Relaxed structures: amorphous SiO2/HfO2 with an oxide layer of 75% Ga and 25% Mg

Each slab has the added oxide between SiO2 below and HfO2 above. Learned potentials melted, quenched and relaxed it. DFT then relaxed only its middle, for up to 12 steps.

A slab (Ga6Hf24Mg2O107Si24), relaxed in r2SCAN:
163
Lattice="10.5 0 0 0 10.5 0 0 0 28" pbc="T T F"
O 7.79 6.24 5.079
O 4.939 6.402 5.131
O 10.41 6.859 5.069
O 6.233 4.165 5.304
O 9.533 4.225 5.409
O 0.733 9.463 5.44
O 2.525 7.428 5.454
O 2.498 0.951 5.619
Si 6.339 5.727 5.634
O 10.414 1.648 5.726
O 7.831 2.153 5.701
Si 9.263 5.832 5.662
Si 0.988 7.881 5.789
O 5.089 1.95 5.863
Si 1.001 0.464 6.067
Si 9.294 2.764 6.135
Si 6.422 2.822 6.172
Si 3.802 6.824 6.246
Si 3.625 1.691 6.531
O 2.949 3.075 7.017
O 6.349 5.993 7.241
O 4.55 7.909 7.211
O 3.467 5.588 7.279
O 9.305 6.053 7.286
O 0.857 7.606 7.392
O 1.061 4.887 7.628
O 0.977 0.293 7.673
O 7.126 8.416 7.716
O 3.947 0.714 7.764
O 9.174 3.035 7.758
O 6.599 3.22 7.758
Si 2.572 4.368 7.891
Si 5.906 7.375 7.946
Si 0.24 6.236 8.022
O 9.079 9.995 8.404
O 6.504 0.295 8.509
Si 7.905 3.385 8.736
Si 7.565 9.588 8.735
Si 10.496 0.095 8.967
Si 5.012 0.707 9.021
O 2.754 4.006 9.455
O 8.197 4.743 9.528
O 5.676 7.109 9.512
O 0.188 6.408 9.589
O 7.803 2.129 9.778
O 5.063 2.109 9.888
O 0.726 9.528 9.935
O 10.241 1.389 9.958
O 4.521 10.059 10.045
O 7.467 8.899 10.231
Si 6.57 7.618 10.776
Si 8.99 1.96 10.867
Si 2.552 4.075 11.05
Si 5.447 2.972 11.223
Si 8.105 4.87 11.183
Si 0.372 6.196 11.17
O 2.794 8.45 11.168
O 6.531 4.12 11.336
Si 1.257 8.937 11.319
O 1.845 5.494 11.411
O 7.386 6.42 11.435
Si 4.199 9.215 11.372
O 1.517 3.008 11.749
O 8.867 3.343 11.679
O 4.005 3.641 11.707
O 9.584 5.508 11.772
O 0.418 7.673 11.815
O 5.442 8.265 11.786
O 8.74 0.86 12.061
O 5.884 1.806 12.391
O 1.072 10.025 12.54
O 3.878 10.201 12.625
Ga 7.512 1.277 13.403
Si 1.472 2.886 13.367
Mg 10.105 0.385 13.546
O 2.473 1.648 13.736
Hf 4.509 1.216 13.802
O 10.498 2.48 13.938
Ga 2.168 10.253 14.007
O 2.022 4.21 14.105
O 8.471 10.427 14.397
O 7.723 2.705 14.596
O 8.734 5.323 14.667
O 0.684 7.513 14.674
O 6.162 0.643 14.843
O 4.689 2.935 14.84
Ga 9.307 3.609 14.811
O 3.747 6.314 15.114
Ga 9.557 6.923 15.069
O 3.628 10.258 15.159
O 0.786 10.44 15.222
O 7.904 7.774 15.375
Hf 3.404 4.386 15.482
Ga 2.187 7.097 15.537
Hf 7.719 9.657 15.994
Hf 6.328 2.316 16.139
Mg 7.406 5.883 16.11
O 5.921 4.293 16.591
O 2.416 3.184 16.712
O 9.683 3.684 16.72
O 1.952 5.747 16.907
O 2.352 8.473 16.896
O 5.89 9.043 16.889
O 9.505 6.405 16.987
O 7.915 1.383 17.137
O 9.411 9.263 17.069
Hf 4.136 10.133 17.081
Hf 0.794 10.116 17.175
O 5.066 1.324 17.291
Ga 0.307 5.075 17.578
O 2.536 0.517 17.914
O 6.88 6.28 17.985
O 0.206 1.278 18.105
Hf 9.133 2.499 18.291
Hf 2.224 2.439 18.446
Hf 5.68 4.66 18.526
Hf 9.472 7.758 18.522
Hf 5.846 7.864 18.542
O 4.315 6.322 18.557
Hf 2.427 7.219 18.565
O 0.55 3.679 18.922
O 0.581 6.402 18.946
O 0.644 8.892 18.938
O 4.039 8.893 18.909
O 3.982 3.615 18.98
O 7.504 3.709 18.96
O 7.643 8.693 19.026
O 2.312 2.397 20.629
O 5.809 2.395 20.629
O 9.31 2.396 20.63
O 2.308 7.646 20.63
O 5.811 7.646 20.632
O 9.31 7.646 20.632
O 2.314 4.921 20.822
O 5.81 4.921 20.826
O 9.311 4.919 20.829
O 2.312 10.171 20.825
O 5.813 10.17 20.825
O 9.31 10.17 20.83
Hf 0.562 3.807 21.113
Hf 4.061 3.807 21.114
Hf 7.56 3.808 21.114
Hf 0.561 9.056 21.117
Hf 4.061 9.058 21.114
Hf 7.561 9.057 21.119
Hf 2.312 1.143 22.212
Hf 5.812 1.142 22.212
Hf 9.311 1.142 22.214
Hf 2.313 6.391 22.212
Hf 5.811 6.392 22.215
Hf 9.312 6.392 22.215
O 0.562 2.433 22.583
O 4.061 2.435 22.585
O 7.557 2.434 22.585
O 0.564 5.242 22.638
O 4.062 5.244 22.641
O 7.559 5.245 22.639
O 0.561 7.682 22.587
O 4.057 7.685 22.584
O 7.56 7.684 22.59
O 0.562 10.494 22.639
O 4.062 10.495 22.639
O 7.56 10.495 22.643

A slab (Ga6Hf24Mg2O107Si24), relaxed in r2SCAN:
163
Lattice="10.5 0 0 0 10.5 0 0 0 28" pbc="T T F"
O 7.074 5.351 5.049
O 8.519 3.264 5.12
O 4.987 6.878 5.209
O 9.658 9.838 5.241
O 0.181 1.954 5.389
O 0.359 4.674 5.401
O 10.15 7.222 5.412
O 5.812 2.971 5.487
O 3.707 4.437 5.524
O 2.232 6.563 5.479
O 7.643 7.976 5.49
Si 7.146 3.866 5.718
Si 6.57 6.749 5.7
Si 9.993 3.36 5.812
Si 3.713 6.039 5.872
Si 9.18 8.419 5.917
Si 0.029 0.477 6.04
Si 0.732 6.16 5.981
O 3.584 1.677 6.132
Si 4.358 3.107 6.221
O 1.559 10.446 6.249
Si 2.772 0.63 7.091
O 7.267 3.893 7.342
O 6.54 6.491 7.288
O 9.819 3.483 7.423
O 9.779 0.637 7.485
O 3.912 6.239 7.476
O 9.44 8.628 7.536
O 0.684 6.24 7.611
O 3.672 9.899 7.692
O 4.418 3.445 7.791
O 2.139 1.494 8.319
Si 8.556 4.02 8.297
Si 5.299 6.483 8.3
O 8.817 5.601 8.62
Si 9.726 9.904 8.561
Si 3.197 2.796 8.76
O 5.139 7.994 8.926
O 1.988 3.825 9.008
Si 10.314 6.096 9.001
Si 4.527 9.489 9.046
O 0.658 9.934 9.348
O 5.467 5.476 9.538
O 8.457 9.887 9.54
O 5.81 10.427 9.475
O 8.116 3.324 9.678
O 10.471 7.378 9.977
O 0.131 4.934 10.127
O 3.322 9.557 10.112
O 10.335 2.289 10.172
O 3.829 2.405 10.188
Si 0.893 3.543 10.183
Si 1.816 9.992 10.506
Si 7.153 10.261 10.453
Si 8.806 2.408 10.811
O 7.708 1.215 11.059
Ga 5.647 6.237 11.11
O 1.954 0.897 11.276
Si 0.475 7.593 11.522
Si 2.925 2.158 11.552
O 1.779 3.41 11.576
O 1.392 8.913 11.616
O 6.781 9.233 11.612
O 4.592 7.414 12.003
O 1.478 6.428 12.075
O 9.07 3.088 12.253
O 6.942 6.191 12.278
O 9.705 7.88 12.456
O 3.864 2.16 12.788
Ga 3.111 6.94 12.898
Mg 1.317 4.703 13.212
Hf 6.596 7.926 13.232
Mg 5.622 2.286 13.357
O 3.329 5.096 13.388
Si 9.316 2.771 13.852
Si 9.315 8.181 14.016
O 8.078 9.261 14.023
O 8.895 1.29 14.222
O 0.374 3.15 14.239
O 8.371 6.908 14.398
O 5.583 3.899 14.487
O 2.802 7.77 14.467
O 5.979 0.924 14.601
O 8.341 3.857 14.604
Si 4.079 4.52 14.706
O 0.48 5.857 14.688
O 5.448 8.024 14.753
O 10.489 8.621 14.983
Ga 9.179 5.462 15.266
O 3.083 3.423 15.442
Ga 1.254 7.401 15.417
Hf 7.737 0.212 15.495
O 4.228 5.635 15.878
Ga 4.093 7.535 15.931
Ga 4.727 0.903 16.031
Hf 1.107 3.289 16.248
Hf 6.902 3.617 16.275
O 3.057 0.432 16.565
O 10.088 4.395 16.633
O 7.922 1.887 16.654
O 7.9 5.443 16.679
O 5.2 2.521 16.771
O 6.045 10.283 16.794
O 2.281 7.55 16.96
O 8.881 9.934 17.057
O 2.04 4.84 17.254
O 0.481 1.777 17.389
Hf 3.905 3.976 17.527
O 4.914 7.879 17.642
O 5.812 4.625 17.697
O 10.263 7.236 18.142
Hf 2.228 0.744 18.339
Hf 9.109 1.342 18.355
O 2.896 2.54 18.375
Hf 9.178 5.068 18.367
O 8.678 3.198 18.601
Hf 1.846 6.346 18.552
Hf 5.77 9.567 18.555
Hf 5.845 6.366 18.685
Hf 9.135 8.766 18.679
O 7.213 8.032 18.75
O 3.827 5.561 19.033
O 0.19 10.315 19.093
O 3.923 10.28 19.123
O 7.573 0.031 19.169
O 0.495 5.06 19.243
O 7.483 5.47 19.297
O 2.154 1.332 20.799
O 5.659 1.329 20.799
O 9.156 1.332 20.802
O 2.153 6.583 20.801
O 5.658 6.579 20.796
O 9.159 6.58 20.796
O 2.157 4.053 20.996
O 5.657 4.052 20.989
O 9.157 4.052 20.998
O 2.156 9.305 20.998
O 5.658 9.301 20.992
O 9.156 9.303 20.993
Hf 0.407 5.168 21.285
Hf 3.907 5.167 21.28
Hf 7.407 5.166 21.279
Hf 0.405 10.419 21.285
Hf 3.907 10.417 21.281
Hf 7.407 10.419 21.283
Hf 2.157 2.581 22.385
Hf 5.656 2.581 22.382
Hf 9.156 2.581 22.389
Hf 2.155 7.831 22.386
Hf 5.657 7.829 22.382
Hf 9.156 7.83 22.382
O 0.406 1.286 22.76
O 3.906 1.284 22.754
O 7.407 1.286 22.758
O 0.407 3.729 22.812
O 3.908 3.726 22.807
O 7.403 3.729 22.809
O 0.404 6.536 22.759
O 3.908 6.534 22.755
O 7.408 6.535 22.752
O 0.404 8.979 22.81
O 3.907 8.976 22.809
O 7.405 8.977 22.809

A slab (Ga6Hf24Mg2O107Si24), relaxed in r2SCAN:
163
Lattice="10.5 0 0 0 10.5 0 0 0 28" pbc="T T F"
O 1.726 0.815 5.102
O 8.563 4.352 5.156
O 8.873 7.211 5.235
O 9.904 9.843 5.223
O 4.494 1.259 5.301
O 7.326 1.817 5.426
O 9.898 2.016 5.46
O 2.766 3.223 5.483
O 5.592 3.574 5.707
Si 0.227 0.651 5.764
Si 2.967 1.622 5.794
Si 8.563 2.838 5.841
Si 8.208 5.837 5.812
O 6.58 5.995 5.764
Si 5.797 2.002 5.969
O 1.761 5.754 5.988
Si 9.53 8.482 6.051
Si 2.728 4.519 6.437
Si 5.654 4.928 6.573
O 0.451 7.987 6.605
O 4.114 5.325 6.698
Si 1.43 6.865 7.139
O 8.553 8.902 7.264
O 0.432 0.506 7.38
O 2.876 1.287 7.388
O 8.64 5.703 7.382
O 5.712 1.647 7.54
O 8.455 3.114 7.455
O 2.737 7.598 7.769
O 2.188 3.916 7.852
O 6.353 4.644 8.019
Si 7.969 4.474 8.229
Si 1.719 0.686 8.363
O 0.811 6.047 8.391
O 6.681 10.021 8.682
Si 8.082 9.222 8.762
O 2.221 9.797 8.825
Si 6.021 0.95 8.954
Si 1.726 4.899 9.122
Si 2.523 8.297 9.255
O 7.903 7.764 9.528
O 9.261 9.969 9.534
O 1.252 1.452 9.703
O 8.628 4.407 9.679
O 2.998 5.757 9.787
O 4.732 0.649 9.894
O 7.028 1.831 9.895
O 3.882 8.644 10.12
O 1.252 7.963 10.23
O 1.046 4.148 10.352
Ga 10.386 9.086 10.643
Si 4.021 10.09 10.882
Si 7.782 7.511 11.113
Si 1.327 1.054 11.286
Si 8.606 4.605 11.253
Si 3.589 5.625 11.299
O 4.952 4.866 11.379
O 2.747 0.311 11.507
Si 7.219 1.862 11.498
O 6.3 7.907 11.498
O 7.87 5.978 11.579
O 8.998 8.385 11.838
O 0.234 10.466 11.815
O 7.773 3.366 11.903
O 1.24 2.399 12.134
Si 1.083 4.026 12.081
O 9.983 4.76 12.111
O 3.735 7.091 12.122
O 7.936 0.632 12.23
O 5.769 1.92 12.272
O 2.417 5.012 12.268
O 4.788 9.648 12.317
Si 5.068 8.003 12.496
Mg 5.648 3.861 12.767
Ga 8.823 9.745 13.196
Hf 6 0.606 13.829
O 0.832 4.062 13.825
Mg 2.847 6.69 13.989
O 0.827 6.983 14.008
O 5.32 7.503 13.976
O 7.157 9.424 14.031
Hf 9.905 5.59 14.26
O 8.43 6.904 14.367
O 6.062 4.207 14.562
O 4.363 1.153 14.733
O 7.247 1.815 14.735
O 9.945 9.603 14.705
O 8.662 4.15 15.14
O 3.253 5.024 15.084
Ga 0.954 8.436 15.148
Si 7.224 3.36 15.238
O 2.791 8.369 15.15
Hf 6.871 7.644 15.311
Ga 1.676 4.136 15.431
O 0.269 5.232 16.167
Hf 3.55 1.2 16.508
O 1.974 2.714 16.549
O 5.135 7.145 16.505
Ga 9.225 9.496 16.498
Ga 4.098 5.532 16.604
O 7.425 9.195 16.625
O 7.463 6.328 16.827
O 7.145 3.335 16.867
O 0.232 8.324 16.915
O 2.263 10.189 16.969
O 4.856 10.15 17.008
O 2.683 6.597 17.206
Hf 3.524 8.474 17.179
Hf 8.813 4.767 17.307
O 9.744 0.181 17.756
O 4.452 2.285 17.809
O 9.787 3.186 18.028
O 4.984 4.937 18.07
O 9.683 6.11 18.42
Hf 1.024 6.554 18.398
Hf 6.238 6.613 18.447
Hf 6.326 9.837 18.422
Hf 1.107 3.034 18.455
Hf 6.064 3.091 18.521
Hf 0.916 10.061 18.476
O 4.904 8.271 18.716
O 6.944 1.234 18.92
O 1.896 4.779 18.949
O 2.004 8.348 18.938
O 1.888 1.26 18.992
O 7.371 4.793 18.997
O 7.436 8.253 19.036
O 0.865 3.032 20.622
O 6.115 3.032 20.628
O 0.863 6.534 20.624
O 6.113 6.535 20.629
O 0.863 10.032 20.623
O 6.112 10.033 20.629
O 3.394 3.033 20.822
O 8.642 3.034 20.826
O 3.392 6.533 20.823
O 8.64 6.536 20.827
O 3.391 10.034 20.823
O 8.64 10.034 20.826
Hf 2.28 1.284 21.106
Hf 7.529 1.284 21.114
Hf 2.281 4.782 21.107
Hf 7.531 4.784 21.113
Hf 2.279 8.283 21.107
Hf 7.527 8.285 21.116
Hf 4.866 3.032 22.213
Hf 10.118 3.033 22.21
Hf 4.863 6.532 22.213
Hf 10.116 6.534 22.21
Hf 4.863 10.033 22.213
Hf 10.116 10.033 22.21
O 0.911 1.284 22.578
O 3.719 1.284 22.636
O 6.16 1.283 22.586
O 8.971 1.284 22.639
O 0.912 4.781 22.578
O 3.72 4.783 22.637
O 6.16 4.783 22.583
O 8.972 4.786 22.638
O 0.911 8.284 22.581
O 3.718 8.283 22.635
O 6.159 8.283 22.588
O 8.971 8.285 22.639

A slab (Ga6Hf24Mg2O107Si24), relaxed in r2SCAN:
163
Lattice="10.5 0 0 0 10.5 0 0 0 28" pbc="T T F"
O 9.453 1.031 5.124
O 2.692 1.472 5.137
O 0.976 9.902 5.116
O 9.105 8.671 5.323
O 3.424 9.337 5.309
O 3.265 4.152 5.359
O 4.354 6.725 5.382
O 8.498 3.562 5.506
Si 9.963 10.041 5.636
Si 2.359 10.477 5.731
O 0.69 3.065 5.755
O 5.934 4.643 5.794
O 8.193 6.123 5.85
Si 9.647 2.476 5.919
Si 2.338 2.895 5.887
Si 4.397 5.188 5.997
Si 4.208 8.184 6.129
Si 7.524 4.675 6.234
O 5.645 8.907 6.408
Si 8.807 7.499 6.456
O 10.143 7.243 7.319
O 9.979 10.101 7.258
O 2.252 0.192 7.363
O 2.799 2.696 7.443
O 9.347 2.107 7.482
O 3.351 7.867 7.482
O 7.481 0.161 7.61
O 3.961 5.355 7.566
O 7.769 8.031 7.563
Si 6.704 9.219 7.593
O 7.533 4.379 7.821
Si 9.003 0.622 8.039
Si 2.952 1.328 8.308
Si 3.072 6.487 8.318
O 1.5 6.109 8.451
O 4.458 0.77 8.572
Si 10.479 6.535 8.723
O 9.638 5.217 9.075
O 5.981 9.215 9.056
Si 8.147 4.561 9.328
O 9.177 0.607 9.62
O 2.282 1.635 9.743
Si 4.885 10.202 9.704
O 3.712 6.568 9.806
O 10.365 7.644 9.901
O 8.325 3.088 10.049
O 3.654 9.225 10.138
O 7.257 5.478 10.242
Si 9.076 1.828 10.701
Si 3.888 7.779 10.831
O 5.301 0.379 11.116
O 0.095 2.24 11.083
Si 1.664 1.936 11.208
O 8.247 8.473 11.314
O 5.424 7.623 11.428
Si 9.837 8.041 11.365
Mg 6.314 5.483 11.835
O 2.598 7.757 11.838
O 0.104 9.424 11.891
O 8.401 1.171 12.017
O 2.226 3.28 11.974
Si 6.87 8.126 12.144
O 2.062 0.763 12.211
O 10.236 6.87 12.436
O 5.42 3.97 12.531
Ga 2.066 9.524 12.591
Si 5.241 10.485 12.698
Ga 9.353 10.463 12.942
Ga 1.459 6.805 13.03
O 7.247 6.865 13.027
O 6.524 9.498 12.965
O 3.945 9.647 13.214
Si 2.226 3.756 13.513
O 5.382 1.356 13.551
O 2.265 5.337 13.615
Si 5.229 2.978 13.713
O 1.579 8.359 14.091
O 3.57 2.981 14.248
O 8.953 3.502 14.154
O 10.253 0.975 14.259
O 9.222 9.265 14.327
O 1.05 3.207 14.51
Mg 8.403 7.572 14.71
Si 10.065 2.507 14.758
O 6.137 3.39 14.995
Ga 7.712 4.479 15.05
O 4.315 7.201 14.988
Ga 3.269 8.723 15.102
O 2.275 10.44 15.134
Ga 3.215 1.449 15.413
O 7.285 6.206 15.453
Hf 0.222 9.683 15.718
O 9.969 2.311 16.373
Hf 5.619 6.986 16.408
O 9.827 7.9 16.353
O 4.709 1.448 16.591
O 4.48 9.152 16.571
O 1.903 8.446 16.733
O 2.216 2.042 16.812
O 7.832 4.143 16.826
O 7.076 8.597 16.766
O 7.259 1.437 16.926
O 5.167 5.034 16.94
O 10.192 5.129 16.879
O 2.227 5.141 16.998
Hf 6.061 3.186 17.19
Hf 0.914 3.516 17.312
Hf 0.848 6.748 17.317
Hf 6.052 10.321 17.29
O 9.777 10.296 17.43
Hf 8.791 1.56 18.23
O 4.581 7.067 18.217
Hf 8.601 8.395 18.227
Hf 8.74 5.022 18.4
Hf 3.688 5.166 18.387
Hf 3.323 8.736 18.354
Hf 3.398 1.562 18.453
O 4.617 3.238 18.599
O 9.941 3.244 18.697
O 7.463 6.715 18.694
O 9.966 6.895 18.73
O 7.545 10.231 18.814
O 2.169 10.387 18.832
O 4.735 10.388 18.76
O 7.347 3.219 18.896
O 2.139 3.329 18.922
O 2.18 6.899 18.877
O 3.332 1.563 20.499
O 8.583 1.562 20.501
O 3.332 5.056 20.497
O 8.581 5.059 20.502
O 3.33 8.561 20.495
O 8.579 8.56 20.5
O 0.804 1.565 20.696
O 6.054 1.557 20.689
O 0.802 5.06 20.693
O 6.053 5.054 20.694
O 0.802 8.561 20.695
O 6.052 8.556 20.691
Hf 1.921 3.313 20.983
Hf 7.171 3.307 20.982
Hf 1.916 6.81 20.979
Hf 7.167 6.806 20.983
Hf 1.918 10.312 20.981
Hf 7.169 10.308 20.982
Hf 4.586 1.556 22.083
Hf 9.835 1.562 22.086
Hf 4.583 5.054 22.083
Hf 9.834 5.059 22.086
Hf 4.581 8.556 22.08
Hf 9.831 8.559 22.085
O 0.483 3.313 22.512
O 3.291 3.311 22.459
O 5.733 3.303 22.508
O 8.54 3.31 22.459
O 0.479 6.809 22.508
O 3.287 6.811 22.45
O 5.728 6.804 22.507
O 8.536 6.813 22.457
O 0.479 10.312 22.507
O 3.288 10.307 22.454
O 5.73 10.306 22.504
O 8.537 10.31 22.457

A slab (Ga6Hf24Mg2O107Si24), relaxed in r2SCAN:
163
Lattice="10.5 0 0 0 10.5 0 0 0 29" pbc="T T F"
O 9.097 1.572 5.487
O 8.231 4.339 5.575
O 7.171 6.848 5.577
O 8.261 9.441 5.633
O 0.413 10.182 5.876
Si 9.341 0.075 6.138
O 5.529 4.785 6.247
O 3.192 10.084 6.228
Si 8.939 3.014 6.279
Si 7.1 5.345 6.257
Si 7.196 8.347 6.265
O 5.653 8.899 6.282
O 5.599 0.946 6.461
O 2.897 3.779 6.7
O 10.487 3.394 6.79
Si 4.717 10.113 6.848
Si 1.708 10.411 6.86
O 1.726 1.472 7.298
O 7.702 2.66 7.302
Si 4.393 4.19 7.306
Si 1.526 3.075 7.364
Si 6.295 1.896 7.599
O 9.164 0.213 7.756
O 7.541 5.536 7.817
O 7.702 8.119 7.794
O 5.116 2.912 8.002
O 1.435 9.415 8.116
O 4.138 5.215 8.539
O 4.487 10.1 8.457
O 6.744 0.899 8.791
Si 7.386 6.855 8.761
O 1.603 3.578 8.897
Si 8.28 0.438 9.076
O 5.848 6.997 9.26
Si 1.352 9.325 9.717
Si 4.742 5.967 9.82
O 8.778 1.656 10.019
O 8.024 9.628 9.992
Si 4.249 10.222 10.048
O 1.052 7.807 10.135
O 8.251 6.759 10.182
O 0.244 10.363 10.213
O 2.801 9.631 10.364
Si 1.529 3.897 10.48
O 3.559 6.811 10.471
O 4.226 1.203 10.757
O 5.413 4.899 10.84
O 5.394 9.381 10.779
O 1.368 5.429 10.856
Si 2.036 6.874 11.022
O 0.288 3.103 11.058
Ga 0.319 1.326 11.216
O 2.904 3.369 11.216
Si 6.924 9.607 11.193
Si 8.024 1.81 11.467
O 7.358 3.248 11.509
O 6.988 0.615 11.845
Si 3.253 1.929 11.829
Si 8.155 6.98 11.842
Si 6.399 4.448 12.034
O 7.301 8.356 12.109
O 1.909 1.07 12.175
O 9.34 1.421 12.376
O 7.279 5.728 12.47
O 2.136 7.419 12.511
O 9.441 7.109 12.813
O 5.594 3.857 13.301
O 3.804 1.984 13.403
O 4.46 7.338 13.947
Si 2.854 7.698 13.937
Mg 2.191 0.478 14.046
Ga 9.365 1.773 14.161
O 8.35 3.204 14.275
Si 4.641 3.082 14.35
O 2.565 9.19 14.393
Ga 9.311 7.307 14.658
O 8.453 0.316 14.829
O 0.496 1.151 14.839
O 2.199 6.486 14.873
O 3.595 4.161 14.956
O 7.569 7.921 15.023
Hf 5.736 7.18 15.432
O 5.339 2.186 15.509
O 9.604 5.671 15.51
Mg 7.046 9.801 15.577
Ga 10.015 10.309 15.636
Hf 8.097 4.391 15.731
O 10.31 8.542 15.71
O 6.314 5.25 15.751
Si 2.964 5.42 15.796
O 5.361 8.969 16.249
O 4.146 6.224 16.617
O 2.068 4.795 16.971
O 9.18 3.772 17.253
O 6.946 0.16 17.395
O 9.594 0.103 17.468
Hf 5.643 1.812 17.51
O 6.822 3.522 17.517
O 1.36 7.089 17.625
O 1.488 10.427 17.625
Hf 0.091 5.25 17.652
O 6.434 6.95 17.743
O 9.34 6.99 17.659
Hf 5.471 5.107 17.882
Hf 0.093 8.615 17.876
O 0.854 3.153 17.977
O 4.253 3.187 18
Ga 5.447 9.12 18.071
Ga 0.346 1.438 18.229
O 4.457 0.378 18.28
O 3.891 8.497 18.883
Hf 2.539 3.633 18.969
Hf 8.096 0.081 19.081
Hf 8.186 3.497 19.123
Hf 2.686 6.924 19.1
Hf 7.971 6.994 19.095
Hf 2.763 10.287 19.127
O 3.925 5.366 19.182
O 9.327 1.758 19.347
O 9.231 5.213 19.335
O 9.146 8.816 19.306
O 6.714 1.776 19.483
O 1.36 5.269 19.537
O 6.645 8.906 19.51
O 1.852 1.652 19.594
O 6.696 5.155 19.562
O 1.412 8.707 19.599
O 2.607 3.493 21.216
O 7.857 3.487 21.222
O 2.607 6.991 21.22
O 7.856 6.991 21.221
O 2.605 10.489 21.215
O 7.857 10.497 21.222
O 0.079 3.493 21.413
O 5.329 3.49 21.415
O 0.078 6.992 21.414
O 5.33 6.991 21.416
O 0.078 10.491 21.411
O 5.329 10.493 21.411
Hf 1.194 1.742 21.697
Hf 6.447 1.741 21.707
Hf 1.195 5.242 21.703
Hf 6.444 5.24 21.705
Hf 1.194 8.742 21.701
Hf 6.444 8.743 21.702
Hf 3.857 3.489 22.803
Hf 9.11 3.49 22.806
Hf 3.858 6.99 22.804
Hf 9.109 6.991 22.805
Hf 3.857 10.49 22.801
Hf 9.11 10.491 22.805
O 2.563 1.742 23.17
O 5.005 1.739 23.229
O 7.814 1.744 23.185
O 10.258 1.74 23.226
O 2.563 5.242 23.178
O 5.005 5.24 23.229
O 7.814 5.243 23.178
O 10.256 5.241 23.229
O 2.564 8.745 23.176
O 5.005 8.741 23.226
O 7.814 8.745 23.176
O 10.256 8.742 23.229

A slab (Ga6Hf24Mg2O107Si24), relaxed in r2SCAN:
163
Lattice="10.5 0 0 0 10.5 0 0 0 29" pbc="T T F"
O 8.393 4.509 5.371
O 8.244 7.063 5.361
O 7.973 9.884 5.446
O 0.347 5.81 5.582
O 7.394 2.097 5.713
O 5.726 4.216 5.846
O 3.001 4.612 5.875
Si 9.213 5.822 5.897
O 9.852 1.128 6.049
Si 7.237 3.66 6.15
Si 8.248 0.815 6.222
Si 8.273 8.459 6.202
O 0.649 3.451 6.293
Si 1.443 4.853 6.386
O 4.195 2.248 6.482
Si 4.308 3.884 6.569
O 9.821 8.393 6.639
Si 0.405 1.994 6.929
O 1.873 1.411 7.18
O 1.326 9.439 7.449
O 9.158 5.789 7.524
Si 3.43 1.327 7.57
O 7.431 8.527 7.618
O 3.8 10.243 7.674
O 7.784 0.582 7.776
O 7.485 3.846 7.763
O 1.698 5.361 7.916
Si 0.031 8.687 8.042
O 4.382 4.26 8.173
O 3.086 7.684 8.236
O 10.147 2.132 8.325
Si 2.68 9.255 8.297
Si 8.338 4.94 8.62
Si 7.905 9.722 8.656
Si 1.965 6.646 8.855
O 0.535 7.417 8.912
O 3.798 1.893 9.042
O 9.495 9.501 8.986
Si 4.228 3.36 9.538
O 9.429 4.187 9.523
O 7.494 5.765 9.731
Si 9.875 2.661 9.81
O 2.474 9.924 9.766
O 7.119 9.527 10.06
O 5.557 3.098 10.442
O 2.389 6.335 10.363
O 8.671 1.759 10.451
O 3.098 3.916 10.554
O 0.446 2.76 10.994
Si 3.171 10.304 11.18
Si 7.796 6.003 11.333
O 4.289 0.97 11.377
O 8.366 7.535 11.397
Si 2.635 5.173 11.47
Si 7.711 9 11.505
O 3.83 8.889 11.683
Si 5.384 2.098 11.757
Si 8.346 1.207 11.937
O 8.799 4.96 12.032
Mg 4.91 7.343 11.956
O 6.756 1.327 12.103
O 6.367 5.945 12.113
O 8.714 10.124 12.067
O 2.063 0.009 12.332
O 1.365 4.973 12.441
O 3.869 5.692 12.384
O 6.436 8.819 12.522
Hf 10.233 3.777 12.606
O 5.046 3.044 13.016
O 9.104 2.027 13.131
Ga 5.306 4.798 13.218
Hf 2.758 9.089 13.53
O 1.463 7.813 13.601
O 4.588 7.822 13.935
Si 5.975 8.799 14.116
Mg 0.831 6.203 14.328
O 10.347 4.257 14.539
O 5.361 10.194 14.62
O 9.316 6.786 14.845
O 5.537 5.301 14.989
O 0.519 1.226 15.126
O 6.914 8.005 15.095
Hf 9.044 1.536 15.332
O 2.729 10.223 15.267
O 8.485 10.202 15.28
O 2.727 5.766 15.444
Ga 4.372 6.691 15.494
O 7.805 3.332 15.552
Ga 8.682 8.345 15.566
Si 1.322 0.136 16.029
Hf 9.168 5.098 15.986
Ga 4.4 9.943 16.171
Ga 6.326 4.195 16.436
O 0.531 9.306 16.448
O 0.459 6.146 16.643
O 4.153 8.166 16.578
Si 1.972 5.621 16.887
O 9.557 1.2 17.282
O 7.6 5.281 17.34
O 1.868 0.909 17.365
O 9.872 3.858 17.41
O 4.853 4.007 17.421
O 9.006 8.145 17.465
O 4.691 0.476 17.619
O 2.065 4.173 17.62
O 2.536 6.762 17.865
Hf 0.702 2.497 18.047
Ga 9.132 10.05 17.969
O 5.965 7.484 18.141
Hf 0.813 8.01 18.216
O 7.13 2.367 18.473
O 2.463 9.143 18.724
Hf 4.16 7.732 18.852
O 7.546 9.847 18.865
Hf 8.482 3.757 19.009
Hf 3.68 3.967 19.009
Hf 7.695 7.192 18.991
Hf 3.126 0.52 19.107
Hf 6.194 0.768 19.088
O 10.37 9.646 19.286
O 2.2 2.339 19.351
O 4.633 2.176 19.553
O 10.025 2.508 19.603
O 8.795 5.62 19.598
O 4.263 5.838 19.555
O 0.592 6.828 19.688
O 4.731 9.622 19.807
O 6.507 6.855 20.616
O 8.759 7.883 20.751
O 8.265 3.554 21.017
O 3.223 4.153 21.138
O 5.854 0.771 21.247
Hf 9.648 9.683 21.212
O 3.24 0.773 21.298
O 8.561 0.876 21.276
O 5.751 4.218 21.257
O 3.29 7.623 21.262
O 0.469 4.246 21.481
Hf 10.299 6.242 21.464
Hf 4.73 2.5 21.634
Hf 9.898 2.444 21.741
Hf 4.836 6.033 21.664
O 0.541 0.587 21.805
O 0.562 8.191 22.011
Hf 4.637 9.712 21.976
Hf 7.412 7.455 22.335
O 5.436 7.981 22.465
Hf 7.323 4.146 22.659
O 8.715 5.879 22.671
Hf 7.191 0.833 22.812
Hf 2.017 4.249 22.783
O 8.151 9.354 22.774
Hf 2.116 0.969 22.944
Hf 2.257 7.595 22.92
O 6.084 2.585 23.142
O 3.363 2.57 23.174
O 6.285 5.82 23.161
O 3.442 5.861 23.183
O 0.987 6.004 23.225
O 8.559 2.503 23.293
O 0.886 2.579 23.346
O 2.818 9.55 23.369
O 5.574 10.39 23.551
